Relaxed structures from a DFT study of an N vacancy near the interface of Si3N4 on the polar faces of Al0.25Ga0.75N

They can include metastable forms and reference structures, such as a clean host or a free molecule. Learned potentials proposed many of the starting structures, and made any amorphous part.

A reaction's end (Al20Ga55H22N145Si50, charge +2), relaxed in r2SCAN:
292
Lattice="11.4786 0 0 -0.4415 11.4701 0 -0.3003 -0.2072 23.7841" pbc="T T T"
H 7.283 10.31 0.022
N 10.197 1.199 0.476
N 0.042 6.632 0.542
N 9.175 4.408 0.684
N 6.992 1.979 0.786
N 3.833 2.714 0.839
N 0.749 3.522 0.843
N 6.09 5.026 0.773
N 2.127 8.897 0.845
N 10.564 9.679 0.825
N 4.306 11.079 0.779
N 8.305 7.369 0.924
N 5.245 8.041 0.917
N 1.637 0.416 0.951
N 3.101 5.804 0.954
N 7.47 10.42 1.008
Ga 8.742 2.497 1.244
Ga 10.14 7.857 1.335
Al 9.251 10.966 1.315
Ga 6.54 0.275 1.423
Ga 3.361 0.892 1.439
Al 0.405 1.677 1.356
Ga 5.69 3.187 1.4
Ga 10.951 4.872 1.403
Ga 7.836 5.571 1.45
Ga 1.792 7.049 1.376
Al 0.841 10.186 1.415
Ga 2.579 4.096 1.46
Al 4.764 6.269 1.455
Ga 6.988 8.63 1.547
Ga 3.903 9.329 1.498
N 9.229 10.934 3.237
N 0.358 1.752 3.275
N 8.792 2.513 3.257
N 10.965 4.844 3.318
N 10.104 7.84 3.299
N 0.862 10.073 3.33
N 6.531 0.202 3.375
N 3.493 0.952 3.388
N 5.665 3.319 3.361
N 2.577 4.053 3.41
N 7.828 5.545 3.375
N 4.827 6.326 3.38
N 1.735 7.111 3.38
N 3.898 9.317 3.427
N 6.952 8.61 3.458
Ga 1.685 0.443 3.913
Ga 10.098 1.238 3.94
Ga 7 2.01 3.926
Al 3.043 5.827 3.921
Ga 10.548 9.646 3.928
Ga 3.905 2.751 3.982
Ga 0.805 3.515 3.961
Ga 9.203 4.283 3.951
Al 6.09 5.053 3.974
Ga -0.031 6.607 3.992
Ga 8.334 7.339 3.977
Al 5.22 8.076 4.014
Al 2.138 8.854 3.997
Ga 7.459 10.431 3.968
Ga 4.347 11.141 4.029
N 1.695 0.455 5.897
N 10.098 1.22 5.901
N 6.991 1.953 5.905
N 3.899 2.747 5.93
N 0.775 3.54 5.924
N 9.254 4.295 5.912
N 6.112 5.039 5.866
N 3 5.841 5.857
N 8.34 7.355 5.924
N 5.198 8.127 5.902
N 2.164 8.848 5.911
N 10.537 9.646 5.891
N 7.428 10.45 5.931
N -0.03 6.555 5.956
N 4.373 11.126 5.988
Al 6.551 0.209 6.524
Ga 3.458 0.96 6.548
Ga 0.385 1.734 6.546
Ga 8.762 2.492 6.506
Ga 5.673 3.253 6.524
Ga 2.572 4.044 6.507
Al 10.984 4.796 6.518
Ga 7.877 5.554 6.496
Ga 4.779 6.315 6.505
Al 1.722 7.09 6.49
Ga 10.115 7.869 6.526
Ga 6.983 8.639 6.502
Al 3.898 9.364 6.515
Ga 0.83 10.143 6.541
Ga 9.214 10.91 6.541
N 6.542 0.209 8.437
N 10.994 4.786 8.43
N 1.724 7.088 8.401
N 3.928 9.326 8.415
N 3.426 0.997 8.521
N 0.417 1.697 8.528
N 8.761 2.492 8.46
N 5.636 3.278 8.493
N 2.615 3.998 8.479
N 7.834 5.553 8.45
N 4.834 6.31 8.476
N 10.109 7.904 8.491
N 6.956 8.617 8.465
N 0.839 10.187 8.542
N 9.22 10.902 8.513
Ga 9.201 4.297 9.014
Al 6.109 5.024 9.038
Ga -0.047 6.593 9.012
Ga 8.323 7.356 9.013
Al 5.227 8.083 9.014
Ga 4.314 11.136 9.048
Al 1.722 0.46 9.146
Ga 10.092 1.228 9.103
Ga 6.981 1.992 9.082
Al 3.904 2.75 9.089
Ga 0.85 3.506 9.113
Ga 3.037 5.797 9.059
Ga 2.161 8.862 9.082
Ga 7.43 10.407 9.08
Ga 10.556 9.676 9.188
N 6.131 4.997 10.945
N 5.215 8.081 10.912
N 3.905 2.763 10.999
N 9.197 4.299 10.953
N 2.983 5.822 11.024
N -0.027 6.63 10.978
N 8.361 7.373 10.963
N 4.262 11.05 10.997
N 1.694 0.469 11.082
N 10.073 1.282 11.058
N 7.037 1.974 11.064
N 0.825 3.487 11.129
N 2.181 8.807 11.079
N 7.433 10.407 11.053
N 10.556 9.716 11.316
Ga 10.97 4.827 11.502
Ga 7.862 5.593 11.543
Ga 4.796 6.271 11.547
Ga 6.977 8.601 11.542
Ga 6.462 0.167 11.586
Al 8.782 2.56 11.567
Ga 5.67 3.221 11.625
Al 1.703 7.049 11.55
Ga 10.094 7.865 11.641
Al 3.94 9.275 11.575
Ga 3.489 0.973 11.701
Al 0.35 1.706 11.652
Ga 2.609 4.039 11.774
Ga 0.966 10.168 11.811
Ga 9.117 11.034 11.778
H 0.237 1.501 13.23
H 0.858 8.214 13.187
H 3.729 1.13 13.287
N 6.071 -0.002 13.418
N 8.936 2.931 13.378
N 10.779 5.179 13.444
N 6.974 8.278 13.437
N 8.108 5.766 13.483
N 5.004 6.121 13.453
N 1.293 7.326 13.489
N 4.096 8.729 13.556
N 5.548 3.151 13.719
N 2.918 4.337 13.652
N 9.01 -0.005 13.811
N 1.606 9.86 13.828
H -0.026 4.515 13.913
Si 9.143 4.524 13.939
H 4.351 9.68 13.895
H 6.519 3.393 13.951
Si 8.301 7.365 14.026
Si -0.343 6.774 14.125
Si 5.483 7.62 14.053
Si 4.536 4.666 14.212
H 0.434 2.647 14.286
Si 5.569 1.343 14.438
Si 2.494 8.454 14.382
H 9.306 10.977 14.371
Si 6.937 11.203 14.481
Si 8.825 1.717 14.571
N 0.527 3.41 14.973
N 7.238 1.399 15.125
Si 2.158 3.905 15.114
Si 0.905 10.625 15.126
N 1.509 0.822 15.382
N 10.68 10.627 15.53
N 9.194 4.312 15.602
N 3.356 2.749 15.689
N 8.507 7.922 15.658
N 4.639 0.466 15.767
N 10.088 1.828 15.764
N -0.42 6.8 15.847
N 5.714 7.659 15.758
N 6.577 10.194 15.779
N 4.691 4.85 15.938
Si 10.608 3.445 16.034
N 2.839 8.045 16.008
Si -0.116 0.797 16.146
Si 3.011 1.193 16.148
H 9.023 5.095 16.221
N 1.932 5.28 16.219
Si 7.042 8.627 16.291
Si 4.523 3.357 16.837
Si 9.798 7.605 16.77
Si 4.402 7.929 16.775
N 1.302 10.017 16.751
Si 5.264 10.884 16.788
H 6.418 2.09 16.93
Si 0.489 5.739 17.017
Si 3.425 5.406 17.051
Si -0.351 10.196 17.165
N 4.255 9.577 17.39
N 11.069 4.211 17.461
Si 2.524 9.177 17.489
N 5.678 2.376 17.576
H 6.805 6.04 17.684
N 2.582 1.366 17.788
N 10.3 8.921 17.796
N -0.146 0.311 17.86
N 9.383 6.435 17.925
N 6.846 0.133 18.028
N 3.463 4.013 18.038
N 4.047 6.706 17.953
N 7.103 8.774 17.997
H 2.043 0.622 18.206
N 0.594 6.757 18.422
H 8.719 2.141 18.562
Si 7.915 5.987 18.65
Si 7.37 10.375 18.739
Si 2.661 2.74 18.801
Si 10.057 3.884 18.919
Si 5.897 1.289 19.015
N 9.65 2.206 18.967
N 8.354 4.428 19.196
Si 10.558 6.514 19.223
N 2.101 8.85 19.195
Si 10.363 0.686 19.288
N 8.976 10.677 19.357
Si 10.102 9.301 19.511
Si 6.503 8.13 19.576
Si 4.272 6.278 19.686
N 4.969 -0.062 19.803
N 1.291 3.03 19.828
Si 1.596 7.268 19.799
N 10.931 4.984 19.923
N 3.82 2.304 19.965
N 5.418 4.905 20.011
N 2.556 5.862 20.119
N 7.495 6.861 20.096
N 4.891 7.928 20.115
N 6.4 2.481 20.229
N 9.888 7.77 20.163
N 6.637 9.758 20.167
Si 7.11 4.047 20.303
N 2.137 0.324 20.361
Si 1.714 10.07 20.449
Si 1.122 4.654 20.479
N -0.033 9.891 20.454
Si 4.892 3.375 20.617
Si 3.77 0.745 20.653
Si 4.777 9.742 20.66
Si 1.122 1.597 20.918
N 10.984 0.934 21
H -0.393 10.706 20.972
Si 8.691 7.371 21.329
N 0.695 7.367 21.405
H 0.156 8.233 21.37
N 3.134 9.88 21.531
Si 7.257 10.099 21.774
N 8.363 0.287 22.011
N 7.345 4.327 22.037
N 0.769 4.831 22.186
N 9.545 6.03 22.214
N 8.203 8.75 22.168
H 7.558 0.832 22.345
N 4.07 0.945 22.329
N 4.503 3.651 22.269
N 5.527 10.151 22.257
Si 9.801 1.257 22.384
N 1.666 2.298 22.399
N 10.106 3.037 22.378
H 5.467 6.143 22.396
Si -0.166 6.243 22.509
Si 8.955 4.405 22.695
Si 5.76 4.754 22.806
Si 4.048 10.832 22.816
Si 3.421 2.415 22.905
Si 0.367 3.351 22.904
H 1.903 8.671 23.608
H 10.215 9.45 23.584
H 7.946 7.316 23.697
H 4.975 7.891 23.68

A reaction's end (Al20Ga55H22N145Si50, charge +2), relaxed in r2SCAN:
292
Lattice="11.4786 0 0 -0.4415 11.4701 0 -0.3003 -0.2072 23.7841" pbc="T T T"
H 7.311 10.307 0.016
N 10.186 1.2 0.476
N 0.028 6.635 0.553
N 9.16 4.41 0.68
N 6.983 1.987 0.776
N 3.826 2.721 0.829
N 0.736 3.523 0.848
N 6.08 5.034 0.763
N 2.119 8.903 0.842
N 10.556 9.684 0.826
N 4.294 11.092 0.757
N 1.629 0.421 0.946
N 3.092 5.81 0.948
N 8.298 7.376 0.926
N 5.239 8.05 0.91
N 7.466 10.425 1.006
Ga 8.732 2.501 1.245
Ga 10.132 7.865 1.343
Al 9.246 10.971 1.322
Ga 6.532 0.281 1.41
Ga 3.353 0.9 1.436
Al 0.396 1.68 1.36
Ga 5.683 3.193 1.397
Ga 10.938 4.875 1.408
Ga 7.826 5.578 1.448
Ga 1.786 7.055 1.379
Al 0.835 10.192 1.415
Ga 2.571 4.102 1.458
Al 4.755 6.277 1.45
Ga 6.98 8.637 1.547
Ga 3.897 9.341 1.487
N 9.229 10.943 3.24
N 0.357 1.76 3.277
N 8.79 2.521 3.255
N 10.963 4.852 3.32
N 10.102 7.849 3.303
N 0.86 10.082 3.329
N 6.529 0.212 3.364
N 3.492 0.961 3.383
N 5.663 3.328 3.356
N 2.575 4.061 3.408
N 7.825 5.553 3.373
N 4.824 6.335 3.375
N 1.735 7.119 3.378
N 3.898 9.329 3.417
N 6.949 8.619 3.458
Ga 1.685 0.451 3.915
Ga 10.097 1.248 3.943
Ga 6.998 2.019 3.925
Al 3.042 5.835 3.922
Ga 10.548 9.656 3.934
Ga 3.905 2.76 3.983
Ga 0.804 3.523 3.965
Ga 9.201 4.292 3.953
Al 6.088 5.063 3.973
Ga -0.032 6.616 3.994
Ga 8.333 7.348 3.98
Al 5.216 8.086 4.01
Al 2.139 8.863 3.994
Ga 7.455 10.442 3.965
Ga 4.347 11.151 4.027
N 1.701 0.466 5.895
N 10.103 1.235 5.902
N 6.998 1.967 5.904
N 3.906 2.758 5.931
N 0.781 3.551 5.927
N 9.262 4.308 5.91
N 6.117 5.05 5.864
N 3.004 5.852 5.856
N 8.344 7.367 5.927
N 5.197 8.137 5.896
N 2.17 8.86 5.904
N 10.543 9.658 5.895
N 7.43 10.464 5.925
N -0.024 6.568 5.955
N 4.379 11.138 5.986
Al 6.557 0.225 6.525
Ga 8.769 2.508 6.512
Ga 5.681 3.265 6.528
Ga 2.579 4.056 6.512
Al 10.992 4.811 6.522
Ga 7.883 5.561 6.495
Ga 4.783 6.325 6.508
Al 1.728 7.104 6.491
Ga 10.123 7.88 6.533
Ga 6.982 8.654 6.493
Al 3.901 9.376 6.516
Ga 0.841 10.154 6.543
Ga 9.217 10.925 6.537
Ga 3.463 0.971 6.55
Ga 0.393 1.743 6.55
N 6.554 0.23 8.439
N 11.012 4.807 8.433
N 7.848 5.558 8.446
N 1.736 7.105 8.396
N 3.932 9.34 8.414
N 3.437 1.009 8.522
N 0.431 1.704 8.533
N 8.776 2.517 8.466
N 5.652 3.292 8.497
N 2.627 4.011 8.483
N 4.844 6.32 8.478
N 10.121 7.918 8.504
N 6.957 8.637 8.45
N 0.86 10.2 8.536
N 9.225 10.925 8.504
Ga 9.227 4.32 9.033
Al 6.126 5.039 9.045
Ga -0.019 6.609 9.029
Ga 8.315 7.367 8.989
Al 5.231 8.098 9.01
Ga 4.326 11.148 9.047
Ga 10.102 1.248 9.106
Ga 7.002 2.01 9.094
Al 3.92 2.761 9.082
Ga 0.858 3.517 9.112
Ga 3.04 5.817 9.07
Ga 2.171 8.868 9.108
Ga 7.438 10.421 9.074
Al 1.738 0.465 9.161
Ga 10.574 9.714 9.167
N 8.348 7.39 10.924
N 5.221 8.095 10.903
N 3.932 2.768 10.99
N 9.253 4.334 10.977
N 6.164 5.017 10.955
N 2.98 5.842 11.024
N -0.004 6.672 11.011
N 7.445 10.42 11.047
N 4.285 11.066 10.996
N 1.715 0.461 11.101
N 10.088 1.304 11.058
N 7.075 1.999 11.084
N 0.836 3.493 11.121
N 2.202 8.816 11.093
N 10.569 9.758 11.274
Ga 11.028 4.876 11.547
Ga 4.801 6.284 11.532
Ga 10.092 7.921 11.466
Ga 6.977 8.614 11.536
Ga 6.483 0.184 11.585
Al 0.371 1.705 11.645
Al 8.825 2.598 11.595
Ga 5.695 3.242 11.623
Ga 7.904 5.614 11.564
Al 3.956 9.291 11.584
Ga 3.51 0.98 11.691
Ga 2.621 4.046 11.72
Al 1.718 7.085 11.678
Ga 9.127 11.054 11.762
Ga 0.979 10.135 11.868
H 0.241 1.474 13.221
H 3.822 1.165 13.294
H 9.618 8.052 13.321
N 6.079 -0.006 13.413
N 9.028 2.988 13.407
N 4.989 6.118 13.442
N 6.949 8.27 13.426
N 11.031 5.155 13.548
N 8.283 5.831 13.468
N 2.898 4.247 13.615
N 1.617 7.135 13.577
N 4.123 8.758 13.554
N 5.546 3.173 13.716
N 9.012 0.022 13.801
H 0.036 4.272 13.8
N 1.582 9.82 13.81
H 4.395 9.698 13.901
H 6.509 3.421 13.971
Si 9.289 4.596 13.976
Si 8.333 7.449 13.986
Si 5.476 7.621 14.044
Si 4.505 4.66 14.166
Si 2.501 8.425 14.312
Si 5.54 1.34 14.411
H 0.401 2.462 14.35
H 9.305 11.001 14.359
Si 6.943 11.225 14.48
Si 8.824 1.746 14.569
Si 0.613 6.263 14.585
N 0.536 3.221 15.037
Si 2.154 3.734 15.043
N 7.226 1.429 15.1
Si 0.894 10.562 15.118
N 1.514 0.757 15.381
N 10.67 10.589 15.544
N 9.257 4.327 15.634
N 3.363 2.685 15.668
N 8.536 7.919 15.653
N 4.642 0.441 15.768
N 10.048 1.778 15.813
N 5.73 7.652 15.754
N 6.594 10.198 15.773
N 4.583 4.866 15.892
N -0.337 6.756 15.931
N 1.747 5.303 15.985
N 2.842 8.013 15.991
Si -0.123 0.757 16.149
Si 10.609 3.376 16.077
Si 3.009 1.13 16.157
H 9.11 5.101 16.269
Si 7.065 8.622 16.276
Si 9.832 7.587 16.75
Si 4.435 3.391 16.829
Si 4.405 7.929 16.752
N 1.305 9.978 16.753
Si 5.268 10.871 16.777
H 6.338 2.167 16.915
Si 3.313 5.477 16.927
Si 0.4 5.664 17.134
Si -0.341 10.17 17.177
N 4.258 9.565 17.383
N 11.074 4.129 17.522
Si 2.527 9.136 17.485
N 5.597 2.419 17.578
H 6.823 6.038 17.654
N 2.542 1.368 17.78
N 10.323 8.886 17.809
N -0.146 0.286 17.872
N 3.252 4.068 17.925
N 9.409 6.417 17.922
N 3.976 6.699 17.919
N 6.837 0.151 18.016
N 7.106 8.778 17.985
H 2.019 0.621 18.214
H 8.718 2.098 18.53
N 0.607 6.694 18.494
Si 7.922 5.98 18.633
Si 7.357 10.379 18.726
Si 2.58 2.758 18.774
Si 5.873 1.299 18.992
N 9.616 2.169 19.002
Si 10.029 3.843 18.973
N 8.335 4.413 19.184
N 2.087 8.832 19.201
Si 10.354 0.658 19.3
Si 10.541 6.5 19.264
N 8.965 10.655 19.356
Si 10.095 9.285 19.51
Si 6.491 8.128 19.554
Si 4.245 6.269 19.654
N 4.938 -0.043 19.773
N 1.238 3.022 19.838
N 3.774 2.348 19.919
Si 1.599 7.259 19.851
N 5.391 4.899 19.959
N 10.891 4.963 19.959
N 7.485 6.856 20.074
N 4.876 7.919 20.076
N 6.609 9.761 20.148
N 6.366 2.481 20.216
N 2.558 5.853 20.163
N 9.874 7.764 20.18
Si 7.083 4.042 20.288
N 2.116 0.329 20.35
Si 1.703 10.071 20.439
Si 1.097 4.647 20.503
N -0.042 9.881 20.456
Si 3.745 0.78 20.615
Si 4.861 3.386 20.598
Si 4.755 9.749 20.638
Si 1.097 1.588 20.929
N 10.968 0.915 21.014
H -0.407 10.684 20.987
Si 8.663 7.366 21.331
N 0.682 7.366 21.435
H 0.149 8.236 21.391
N 3.118 9.879 21.517
Si 7.229 10.101 21.759
N 8.343 0.283 22.009
N 7.325 4.326 22.02
N 0.748 4.831 22.204
N 9.522 6.032 22.224
N 8.165 8.745 22.159
N 5.504 10.161 22.234
H 7.539 0.829 22.344
N 4.054 0.962 22.294
N 4.484 3.661 22.253
Si 9.782 1.25 22.389
N 1.649 2.301 22.4
N 10.087 3.032 22.376
H 5.452 6.141 22.373
Si -0.187 6.245 22.53
Si 8.935 4.402 22.692
Si 5.745 4.756 22.799
Si 4.029 10.846 22.792
Si 3.407 2.423 22.896
Si 0.346 3.347 22.913
H 1.891 8.674 23.604
H 10.211 9.456 23.585
H 7.94 7.324 23.7
H 4.972 7.899 23.673

A reaction's end (Al20Ga55H22N145Si50, charge +2), relaxed in r2SCAN:
292
Lattice="11.4786 0 0 -0.4415 11.4701 0 -0.3003 -0.2072 23.7841" pbc="T T T"
H 7.279 10.313 0.019
N 10.193 1.201 0.475
N 0.038 6.633 0.54
N 9.171 4.41 0.681
N 6.988 1.981 0.788
N 3.831 2.716 0.837
N 0.746 3.523 0.84
N 6.087 5.028 0.77
N 2.122 8.899 0.844
N 10.559 9.681 0.824
N 4.303 11.079 0.775
N 1.633 0.418 0.949
N 8.301 7.371 0.923
N 5.241 8.043 0.916
N 3.097 5.806 0.953
N 7.466 10.421 1.006
Ga 8.738 2.499 1.243
Ga 10.137 7.859 1.333
Al 9.247 10.968 1.314
Ga 6.535 0.277 1.422
Ga 3.357 0.894 1.437
Al 0.402 1.68 1.356
Ga 5.686 3.189 1.4
Ga 10.948 4.873 1.402
Ga 7.833 5.572 1.449
Ga 1.788 7.051 1.376
Al 0.837 10.188 1.414
Ga 2.576 4.097 1.459
Al 4.76 6.27 1.454
Ga 6.984 8.632 1.546
Ga 3.898 9.331 1.497
N 9.225 10.937 3.236
N 0.354 1.755 3.276
N 8.789 2.516 3.258
N 10.961 4.846 3.318
N 10.099 7.842 3.298
N 0.857 10.076 3.329
N 6.525 0.204 3.374
N 3.487 0.954 3.387
N 5.659 3.321 3.362
N 2.571 4.056 3.41
N 7.823 5.546 3.376
N 4.821 6.328 3.38
N 1.731 7.113 3.378
N 3.892 9.32 3.427
N 6.946 8.613 3.458
Ga 1.68 0.444 3.915
Ga 10.095 1.24 3.94
Ga 6.995 2.012 3.924
Al 3.037 5.829 3.921
Ga 10.544 9.649 3.928
Ga 3.898 2.753 3.984
Ga 0.801 3.518 3.965
Ga 9.2 4.286 3.952
Al 6.085 5.056 3.974
Ga -0.035 6.609 3.991
Ga 8.33 7.342 3.976
Al 5.213 8.079 4.013
Al 2.132 8.856 3.998
Ga 7.454 10.434 3.967
Ga 4.341 11.143 4.03
N 1.688 0.457 5.9
N 10.095 1.223 5.903
N 6.985 1.956 5.904
N 3.89 2.749 5.934
N 0.771 3.543 5.93
N 9.251 4.299 5.916
N 6.105 5.042 5.869
N 2.992 5.845 5.858
N 8.334 7.359 5.925
N 5.188 8.13 5.901
N 2.156 8.851 5.911
N 10.533 9.65 5.889
N 7.422 10.454 5.93
N -0.035 6.558 5.954
N 4.365 11.128 5.99
Al 6.543 0.212 6.522
Ga 8.758 2.493 6.502
Ga 5.665 3.253 6.521
Ga 2.567 4.05 6.514
Al 10.983 4.804 6.522
Ga 7.871 5.556 6.493
Ga 4.768 6.319 6.506
Al 1.715 7.095 6.496
Ga 10.113 7.874 6.525
Ga 6.973 8.644 6.496
Al 3.887 9.367 6.518
Ga 9.211 10.912 6.542
Ga 3.448 0.962 6.555
Ga 0.383 1.736 6.553
Ga 0.824 10.145 6.55
N 6.533 0.213 8.435
N 10.995 4.798 8.437
N 1.714 7.094 8.405
N 3.915 9.327 8.418
N 3.414 0.998 8.53
N 0.415 1.699 8.539
N 8.756 2.493 8.458
N 5.627 3.276 8.492
N 2.611 4.007 8.489
N 7.828 5.554 8.453
N 4.822 6.313 8.478
N 10.104 7.912 8.487
N 6.943 8.624 8.459
N 0.831 10.188 8.548
N 9.216 10.906 8.513
Ga 9.204 4.295 8.996
Al 6.094 5.024 9.023
Ga -0.052 6.612 9.036
Ga 8.319 7.37 8.991
Al 5.214 8.087 9.013
Ga 4.304 11.135 9.049
Ga 10.089 1.23 9.104
Ga 6.975 1.992 9.078
Al 3.893 2.751 9.09
Ga 0.847 3.51 9.118
Ga 3.021 5.812 9.081
Ga 2.149 8.862 9.106
Ga 7.424 10.413 9.071
Al 1.714 0.453 9.17
Ga 10.551 9.68 9.204
N 9.205 4.3 10.946
N 6.127 4.99 10.935
N 8.344 7.383 10.937
N 5.203 8.08 10.911
N 3.895 2.763 11.002
N 2.97 5.846 11.048
N -0.048 6.659 11.002
N 7.429 10.412 11.042
N 4.255 11.047 10.999
N 1.684 0.453 11.113
N 10.068 1.291 11.06
N 7.036 1.974 11.063
N 0.821 3.496 11.139
N 2.171 8.809 11.089
N 10.539 9.724 11.313
Ga 7.873 5.599 11.425
Ga 10.977 4.851 11.487
Ga 4.793 6.27 11.548
Ga 6.959 8.611 11.526
Ga 6.456 0.162 11.579
Al 8.777 2.563 11.563
Ga 5.662 3.212 11.617
Al 1.675 7.079 11.65
Al 3.922 9.27 11.586
Ga 3.481 0.966 11.699
Al 0.348 1.706 11.659
Ga 10.061 7.89 11.69
Ga 2.607 4.057 11.775
Ga 9.113 11.037 11.768
Ga 0.949 10.124 11.879
H 0.206 1.529 13.238
H 3.796 1.147 13.297
N 6.068 -0.024 13.407
N 8.918 2.954 13.38
N 10.74 5.233 13.436
N 6.972 8.293 13.423
N 8.076 5.802 13.484
N 5.127 6.079 13.46
N 1.403 7.157 13.55
N 4.059 8.682 13.55
N 5.551 3.138 13.709
N 2.943 4.328 13.651
N 9.005 0.005 13.806
H 7.089 5.651 13.753
N 1.567 9.826 13.823
H 6.528 3.329 13.949
H -0.08 4.522 13.898
Si 9.159 4.532 13.945
Si 8.445 7.554 13.938
H 4.282 9.623 13.926
Si 5.484 7.636 14.052
Si 4.548 4.644 14.215
Si -0.105 6.734 14.166
H 0.42 2.669 14.261
Si 2.403 8.377 14.34
Si 5.528 1.315 14.41
H 9.305 10.991 14.364
Si 6.93 11.202 14.475
Si 8.809 1.718 14.567
N 0.511 3.448 14.934
N 7.219 1.399 15.105
Si 2.158 3.91 15.106
Si 0.896 10.618 15.115
N 1.498 0.824 15.365
N 10.668 10.633 15.53
N 9.187 4.34 15.604
N 8.534 7.961 15.634
N 3.344 2.744 15.687
N 4.625 0.455 15.76
N 10.082 1.844 15.751
N 5.717 7.66 15.753
N 6.574 10.194 15.773
N 4.703 4.836 15.937
N -0.391 6.812 15.851
Si 10.604 3.456 16.027
N 2.822 8.047 16.001
Si -0.125 0.8 16.135
Si 2.998 1.185 16.143
H 9.056 5.134 16.222
N 1.938 5.267 16.228
Si 7.051 8.627 16.28
N 1.3 10.035 16.746
Si 4.519 3.342 16.834
Si 9.812 7.622 16.757
Si 4.388 7.93 16.757
Si 5.258 10.877 16.782
H 6.407 2.071 16.913
Si 0.503 5.737 17.029
Si 3.436 5.4 17.05
Si -0.35 10.209 17.165
N 4.252 9.573 17.384
N 11.069 4.212 17.455
Si 2.517 9.171 17.467
N 5.675 2.362 17.566
H 6.808 6.043 17.669
N 2.575 1.366 17.784
N 10.315 8.925 17.797
N -0.153 0.325 17.853
N 9.387 6.444 17.905
N 4.056 6.703 17.944
N 6.846 0.129 18.02
N 3.47 4.008 18.037
N 7.112 8.772 17.988
H 2.052 0.617 18.212
N 0.598 6.754 18.427
H 8.705 2.146 18.581
Si 7.918 5.994 18.635
Si 7.373 10.373 18.73
Si 2.66 2.739 18.798
Si 10.052 3.884 18.917
Si 5.901 1.285 19.009
N 9.643 2.209 18.967
N 8.353 4.434 19.184
Si 10.556 6.517 19.215
N 2.098 8.852 19.186
Si 10.36 0.69 19.285
N 8.978 10.677 19.352
Si 10.105 9.303 19.509
Si 6.502 8.13 19.565
Si 4.274 6.28 19.678
N 4.97 -0.06 19.799
N 1.288 3.032 19.823
Si 1.599 7.273 19.8
N 10.927 4.985 19.917
N 3.815 2.304 19.966
N 5.418 4.906 20.006
N 2.558 5.864 20.116
N 7.495 6.862 20.084
N 4.892 7.929 20.108
N 6.401 2.485 20.218
N 9.887 7.77 20.155
N 6.637 9.758 20.159
Si 7.107 4.055 20.294
N 2.136 0.325 20.357
Si 1.715 10.07 20.44
Si 1.121 4.657 20.475
N -0.033 9.893 20.455
Si 4.892 3.374 20.612
Si 3.77 0.745 20.65
Si 4.777 9.742 20.654
Si 1.121 1.599 20.915
N 10.983 0.936 20.996
H -0.392 10.708 20.972
Si 8.689 7.371 21.322
N 0.695 7.369 21.405
H 0.158 8.236 21.37
N 3.134 9.882 21.524
Si 7.256 10.098 21.767
N 8.363 0.286 22.008
N 7.343 4.329 22.03
N 0.766 4.832 22.181
N 9.543 6.031 22.21
N 8.202 8.749 22.162
H 7.558 0.829 22.343
N 4.069 0.945 22.326
N 4.504 3.65 22.265
N 5.527 10.151 22.251
Si 9.8 1.258 22.381
N 1.665 2.3 22.396
N 10.104 3.038 22.375
H 5.464 6.143 22.392
Si -0.168 6.245 22.506
Si 8.953 4.406 22.691
Si 5.759 4.755 22.802
Si 4.048 10.831 22.811
Si 3.421 2.415 22.901
Si 0.365 3.352 22.901
H 1.898 8.673 23.607
H 10.211 9.452 23.583
H 7.942 7.317 23.696
H 4.97 7.892 23.679
